Relaxed structures from a DFT study of the reaction Si2H6(g) → SiH3* + SiH3* (dissociative adsorption) at the two atoms of one dimer (bare Si and bare Si) on otherwise H-covered Si0.25Ge0.75(001)-2×1

They can include metastable forms and reference structures, such as a clean host or a free molecule. Learned potentials proposed many of the starting structures, and made any amorphous part.

A slab (Ge83H52Si31), relaxed in r2SCAN+rVV10 with the first 64 atoms held:
166
Lattice="15.8444 0 0 0 15.8444 0 0 0 27.5" pbc="T T F"
H 1.981 0.81 6
H 5.942 0.81 6
H 9.903 0.81 6
H 13.864 0.81 6
H 1.981 3.152 6
H 5.942 3.152 6
H 9.903 3.152 6
H 13.864 3.152 6
H 1.981 4.771 6
H 5.942 4.809 6.032
H 9.903 4.771 6
H 13.864 4.771 6
H 1.981 7.113 6
H 5.942 7.075 6.032
H 9.903 7.113 6
H 13.864 7.113 6
H 1.981 8.732 6
H 5.942 8.732 6
H 9.903 8.732 6
H 13.864 8.77 6.032
H 13.864 11.036 6.032
H 1.981 11.074 6
H 5.942 11.074 6
H 9.903 11.074 6
H 1.981 12.731 6.032
H 5.942 12.731 6.032
H 9.903 12.693 6
H 13.864 12.693 6
H 1.981 14.997 6.032
H 5.942 14.997 6.032
H 9.903 15.035 6
H 13.864 15.035 6
Ge 1.981 1.981 7
Ge 5.942 1.981 7
Ge 9.903 1.981 7
Ge 13.864 1.981 7
Ge 1.981 5.942 7
Si 5.942 5.942 7
Ge 9.903 5.942 7
Ge 13.864 5.942 7
Ge 1.981 9.903 7
Ge 5.942 9.903 7
Ge 9.903 9.903 7
Si 13.864 9.903 7
Si 1.981 13.864 7
Si 5.942 13.864 7
Ge 9.903 13.864 7
Ge 13.864 13.864 7
Ge 0 1.981 8.401
Ge 3.961 1.981 8.401
Si 7.922 1.981 8.401
Ge 11.883 1.981 8.401
Ge 0 5.942 8.401
Si 3.961 5.942 8.401
Ge 7.922 5.942 8.401
Ge 11.883 5.942 8.401
Ge 0 9.903 8.401
Ge 3.961 9.903 8.401
Ge 7.922 9.903 8.401
Si 11.883 9.903 8.401
Ge 0 13.864 8.401
Ge 3.961 13.864 8.401
Si 7.922 13.864 8.401
Ge 11.883 13.864 8.401
Si 7.892 0 9.721
Si 11.921 11.861 9.738
Ge 3.96 0 9.817
Ge 11.94 -0.001 9.824
Si 15.814 0.003 9.79
Ge 7.88 3.934 9.786
Ge 3.993 3.992 9.783
Ge 11.914 3.963 9.819
Ge 15.796 3.962 9.815
Ge 0.002 7.923 9.822
Ge 3.964 7.894 9.794
Ge 7.902 7.921 9.813
Ge 11.927 7.947 9.786
Ge 3.951 11.879 9.82
Ge 7.9 11.911 9.786
Si 15.836 11.878 9.777
Ge 1.98 3.973 11.118
Ge 9.883 3.959 11.126
Si 1.992 7.95 11.126
Ge 9.921 7.957 11.142
Si 1.936 11.855 11.096
Ge 9.951 11.895 11.09
Si 1.937 15.827 11.075
Ge 9.859 15.813 11.083
Si 13.909 0.025 11.245
Ge 13.865 11.879 11.199
Ge 5.978 15.84 11.246
Ge 13.856 3.94 11.337
Ge 5.938 3.959 11.3
Ge 5.936 7.912 11.279
Ge 13.876 7.919 11.291
Ge 5.939 11.895 11.283
Ge 1.977 1.938 12.433
Si 1.98 9.909 12.408
Si 9.954 9.939 12.437
Ge 1.986 13.85 12.408
Si 9.884 13.857 12.433
Ge 9.884 1.957 12.464
Ge 1.968 5.985 12.471
Ge 9.951 5.953 12.5
Ge 13.862 13.889 12.648
Si 13.863 1.926 12.686
Ge 5.915 1.965 12.748
Ge 5.951 9.896 12.722
Ge 13.845 9.921 12.724
Ge 5.953 5.949 12.764
Ge 13.875 5.952 12.788
Ge 5.963 13.874 12.753
Si 3.834 13.878 13.945
Ge 11.75 13.866 13.932
Si 3.811 1.947 13.969
Ge 0.072 1.97 13.969
Ge 11.803 1.96 13.973
Ge 3.841 5.934 14.046
Si 0.129 5.973 14.003
Ge 11.737 9.813 14.026
Ge 0.142 9.874 13.955
Ge 3.816 9.913 13.963
Ge 8.095 9.959 13.957
Ge 0.105 13.853 13.977
Si 8.087 13.853 13.959
Ge 8.027 1.941 14.052
Ge 8.055 5.941 14.081
Ge 11.78 6.062 14.11
Si 9.021 7.965 14.942
Ge 3.19 3.894 15.231
Ge 0.699 3.982 15.215
Si 0.709 7.907 15.211
Ge 0.75 11.867 15.24
Ge 3.238 11.932 15.212
Si 8.701 11.931 15.191
Ge 11.144 11.876 15.216
Ge 0.736 15.839 15.25
Ge 3.231 15.827 15.207
Si 8.675 15.777 15.209
Ge 11.122 15.826 15.239
Ge 8.738 3.927 15.314
Ge 11.232 3.966 15.259
Ge 3.149 7.94 15.265
Si 11.307 7.964 15.572
H 6.171 9.14 16.384
H 0.166 7.949 16.6
H 3.811 11.92 16.64
H 8.129 11.906 16.571
H 8.147 15.721 16.605
H 3.791 15.811 16.639
H 3.702 3.851 16.681
H 11.744 3.877 16.708
H 0.166 3.962 16.657
H 5.748 5.542 16.661
H 3.667 8.007 16.716
H 8.313 8.049 16.668
H 0.212 11.85 16.68
H 11.665 11.943 16.661
H 0.215 15.831 16.697
H 11.664 15.794 16.678
H 8.211 3.941 16.761
Si 6.964 8.354 17.357
Si 6.046 6.278 17.913
H 7.348 9.198 18.515
H 7.032 5.528 18.727
H 4.802 6.485 18.694

A slab (Ge83H52Si31), relaxed in r2SCAN+rVV10 with the first 64 atoms held:
166
Lattice="15.8444 0 0 0 15.8444 0 0 0 27.5" pbc="T T F"
H 1.981 0.81 6
H 5.942 0.81 6
H 9.903 0.81 6
H 13.864 0.81 6
H 1.981 3.152 6
H 5.942 3.152 6
H 9.903 3.152 6
H 13.864 3.152 6
H 1.981 4.771 6
H 5.942 4.809 6.032
H 9.903 4.771 6
H 13.864 4.771 6
H 1.981 7.113 6
H 5.942 7.075 6.032
H 9.903 7.113 6
H 13.864 7.113 6
H 1.981 8.732 6
H 5.942 8.732 6
H 9.903 8.732 6
H 13.864 8.77 6.032
H 13.864 11.036 6.032
H 1.981 11.074 6
H 5.942 11.074 6
H 9.903 11.074 6
H 1.981 12.731 6.032
H 5.942 12.731 6.032
H 9.903 12.693 6
H 13.864 12.693 6
H 1.981 14.997 6.032
H 5.942 14.997 6.032
H 9.903 15.035 6
H 13.864 15.035 6
Ge 1.981 1.981 7
Ge 5.942 1.981 7
Ge 9.903 1.981 7
Ge 13.864 1.981 7
Ge 1.981 5.942 7
Si 5.942 5.942 7
Ge 9.903 5.942 7
Ge 13.864 5.942 7
Ge 1.981 9.903 7
Ge 5.942 9.903 7
Ge 9.903 9.903 7
Si 13.864 9.903 7
Si 1.981 13.864 7
Si 5.942 13.864 7
Ge 9.903 13.864 7
Ge 13.864 13.864 7
Ge 0 1.981 8.401
Ge 3.961 1.981 8.401
Si 7.922 1.981 8.401
Ge 11.883 1.981 8.401
Ge 0 5.942 8.401
Si 3.961 5.942 8.401
Ge 7.922 5.942 8.401
Ge 11.883 5.942 8.401
Ge 0 9.903 8.401
Ge 3.961 9.903 8.401
Ge 7.922 9.903 8.401
Si 11.883 9.903 8.401
Ge 0 13.864 8.401
Ge 3.961 13.864 8.401
Si 7.922 13.864 8.401
Ge 11.883 13.864 8.401
Si 7.891 0.001 9.72
Si 11.918 11.859 9.742
Ge 3.959 0.001 9.817
Ge 11.942 0 9.824
Si 15.815 0.003 9.79
Ge 7.881 3.933 9.784
Ge 3.991 3.991 9.781
Ge 11.92 3.962 9.817
Ge 15.797 3.963 9.815
Ge 0.001 7.923 9.823
Ge 3.963 7.895 9.793
Ge 7.903 7.922 9.813
Ge 11.926 7.949 9.788
Ge 3.949 11.879 9.82
Ge 7.9 11.91 9.787
Si 15.834 11.877 9.778
Ge 1.981 3.975 11.119
Ge 9.888 3.952 11.119
Si 1.991 7.952 11.126
Ge 9.921 7.959 11.146
Si 1.935 11.856 11.096
Ge 9.947 11.886 11.098
Si 1.937 15.83 11.076
Ge 9.86 15.813 11.079
Si 13.911 0.028 11.246
Ge 13.863 11.875 11.204
Ge 5.978 15.841 11.243
Ge 13.858 3.942 11.34
Ge 5.937 3.956 11.293
Ge 5.936 7.916 11.276
Ge 13.876 7.919 11.295
Ge 5.938 11.896 11.281
Ge 1.98 1.94 12.435
Si 1.978 9.91 12.409
Ge 1.985 13.851 12.407
Si 9.884 13.858 12.426
Ge 9.885 1.954 12.463
Ge 9.964 5.945 12.487
Ge 1.97 5.987 12.47
Si 9.945 9.932 12.459
Ge 13.865 13.891 12.646
Si 13.866 1.929 12.69
Ge 5.915 1.964 12.745
Ge 5.948 5.947 12.748
Ge 5.947 9.899 12.724
Ge 13.842 9.918 12.733
Ge 5.96 13.875 12.749
Ge 13.879 5.953 12.796
Si 3.834 13.88 13.943
Si 8.086 13.856 13.949
Ge 11.75 13.869 13.923
Ge 8.027 1.94 14.049
Ge 0.077 1.975 13.974
Si 3.815 1.95 13.97
Ge 11.803 1.961 13.974
Ge 3.845 5.94 14.039
Ge 8.057 5.921 14.039
Si 0.137 5.977 14.01
Ge 11.733 9.808 14.043
Ge 0.143 9.872 13.96
Ge 3.814 9.914 13.963
Ge 8.078 9.954 13.986
Ge 0.105 13.855 13.978
Ge 11.779 6.06 14.115
Si 8.998 7.937 14.934
Ge 3.207 3.901 15.231
Ge 0.713 3.985 15.221
Si 0.725 7.909 15.218
Ge 0.751 11.869 15.24
Ge 3.238 11.934 15.21
Si 8.702 11.944 15.192
Ge 11.147 11.885 15.213
Ge 3.234 15.829 15.206
Si 8.674 15.776 15.205
Ge 11.121 15.826 15.236
Ge 8.727 3.929 15.308
Ge 11.223 3.965 15.261
Ge 3.169 7.941 15.272
Ge 0.739 15.841 15.25
Si 11.279 7.954 15.58
H 8.097 7.756 16.536
H 0.178 7.95 16.606
H 3.809 11.925 16.639
H 8.125 11.957 16.572
H 8.145 15.716 16.6
H 3.795 15.81 16.637
H 3.737 3.872 16.675
H 11.737 3.871 16.709
H 0.179 3.965 16.663
H 8.18 3.965 16.747
H 3.708 8.004 16.713
H 0.214 11.855 16.681
H 11.677 11.974 16.654
H 0.219 15.831 16.698
H 11.663 15.789 16.675
H 6.456 9.475 16.945
Si 7.439 8.613 17.64
H 10.029 10.438 17.866
H 6.735 7.591 18.456
Si 9.139 9.716 18.801
H 9.903 8.709 19.574
H 8.493 10.675 19.734

A slab (Ge83H52Si31), relaxed in r2SCAN+rVV10 with the first 64 atoms held:
166
Lattice="15.8444 0 0 0 15.8444 0 0 0 27.5" pbc="T T F"
H 1.981 0.81 6
H 5.942 0.81 6
H 9.903 0.81 6
H 13.864 0.81 6
H 1.981 3.152 6
H 5.942 3.152 6
H 9.903 3.152 6
H 13.864 3.152 6
H 1.981 4.771 6
H 5.942 4.809 6.032
H 9.903 4.771 6
H 13.864 4.771 6
H 1.981 7.113 6
H 5.942 7.075 6.032
H 9.903 7.113 6
H 13.864 7.113 6
H 1.981 8.732 6
H 5.942 8.732 6
H 9.903 8.732 6
H 13.864 8.77 6.032
H 13.864 11.036 6.032
H 1.981 11.074 6
H 5.942 11.074 6
H 9.903 11.074 6
H 1.981 12.731 6.032
H 5.942 12.731 6.032
H 9.903 12.693 6
H 13.864 12.693 6
H 1.981 14.997 6.032
H 5.942 14.997 6.032
H 9.903 15.035 6
H 13.864 15.035 6
Ge 1.981 1.981 7
Ge 5.942 1.981 7
Ge 9.903 1.981 7
Ge 13.864 1.981 7
Ge 1.981 5.942 7
Si 5.942 5.942 7
Ge 9.903 5.942 7
Ge 13.864 5.942 7
Ge 1.981 9.903 7
Ge 5.942 9.903 7
Ge 9.903 9.903 7
Si 13.864 9.903 7
Si 1.981 13.864 7
Si 5.942 13.864 7
Ge 9.903 13.864 7
Ge 13.864 13.864 7
Ge 0 1.981 8.401
Ge 3.961 1.981 8.401
Si 7.922 1.981 8.401
Ge 11.883 1.981 8.401
Ge 0 5.942 8.401
Si 3.961 5.942 8.401
Ge 7.922 5.942 8.401
Ge 11.883 5.942 8.401
Ge 0 9.903 8.401
Ge 3.961 9.903 8.401
Ge 7.922 9.903 8.401
Si 11.883 9.903 8.401
Ge 0 13.864 8.401
Ge 3.961 13.864 8.401
Si 7.922 13.864 8.401
Ge 11.883 13.864 8.401
Si 7.892 0 9.721
Si 11.916 11.859 9.742
Ge 3.96 0 9.817
Ge 11.942 -0.001 9.823
Si 15.815 0.003 9.79
Ge 7.882 3.934 9.786
Ge 3.994 3.992 9.783
Ge 11.919 3.962 9.818
Ge 15.798 3.962 9.814
Ge 0.001 7.923 9.821
Ge 3.964 7.894 9.794
Ge 7.902 7.921 9.813
Ge 11.925 7.948 9.787
Ge 3.95 11.879 9.821
Ge 7.899 11.91 9.786
Si 15.835 11.879 9.775
Ge 1.982 3.975 11.119
Ge 9.889 3.954 11.123
Si 1.991 7.951 11.125
Ge 9.918 7.954 11.146
Si 1.934 11.858 11.094
Ge 9.944 11.886 11.1
Si 1.937 15.83 11.075
Ge 9.861 15.809 11.081
Si 13.91 0.027 11.246
Ge 13.865 11.881 11.197
Ge 5.978 15.839 11.245
Ge 13.859 3.941 11.337
Ge 5.939 3.96 11.298
Ge 5.936 7.912 11.28
Ge 13.877 7.919 11.291
Ge 5.939 11.896 11.284
Ge 1.98 1.941 12.435
Si 1.976 9.912 12.404
Ge 1.985 13.852 12.407
Si 9.884 13.855 12.433
Ge 9.888 1.952 12.461
Ge 9.96 5.945 12.495
Ge 1.97 5.987 12.47
Si 9.943 9.928 12.456
Ge 13.863 13.891 12.647
Si 13.865 1.929 12.687
Ge 5.913 1.965 12.744
Ge 5.947 9.896 12.725
Ge 13.847 9.925 12.718
Ge 5.954 5.95 12.763
Ge 13.88 5.952 12.789
Ge 5.963 13.874 12.753
Si 3.833 13.88 13.944
Ge 11.751 13.867 13.931
Ge 8.027 1.935 14.041
Ge 0.074 1.974 13.971
Si 3.813 1.951 13.972
Ge 11.805 1.962 13.975
Ge 3.843 5.941 14.046
Si 0.134 5.977 14.004
Ge 11.745 9.816 14.022
Ge 0.14 9.876 13.953
Ge 3.81 9.918 13.956
Ge 8.077 9.958 13.991
Ge 0.104 13.856 13.976
Si 8.088 13.853 13.959
Ge 8.065 5.939 14.065
Ge 11.786 6.068 14.11
Si 9.021 7.959 14.961
Ge 3.195 3.9 15.232
Ge 0.703 3.986 15.217
Si 0.715 7.912 15.211
Ge 0.748 11.87 15.238
Ge 3.235 11.935 15.21
Si 8.706 11.939 15.201
Ge 11.15 11.876 15.213
Ge 0.737 15.842 15.25
Ge 3.232 15.83 15.207
Si 8.676 15.778 15.208
Ge 11.122 15.827 15.239
Ge 8.733 3.919 15.3
Ge 11.23 3.97 15.259
Ge 3.157 7.949 15.264
Si 11.319 7.976 15.569
H 8.116 8.095 16.548
H 5.75 5.671 16.576
H 0.168 7.955 16.599
H 3.807 11.923 16.637
H 8.144 11.931 16.585
H 8.145 15.726 16.603
H 3.792 15.811 16.639
H 3.711 3.861 16.682
H 8.189 3.918 16.744
H 11.735 3.878 16.712
H 0.17 3.966 16.659
H 3.691 8.026 16.706
H 0.209 11.852 16.678
H 11.672 11.942 16.659
H 0.216 15.832 16.697
H 11.663 15.793 16.678
H 9.376 6.265 17.553
Si 8.23 7.169 17.789
Si 6.18 6.047 17.944
H 5.171 6.93 18.576
H 6.375 4.831 18.772
H 8.538 8.127 18.879
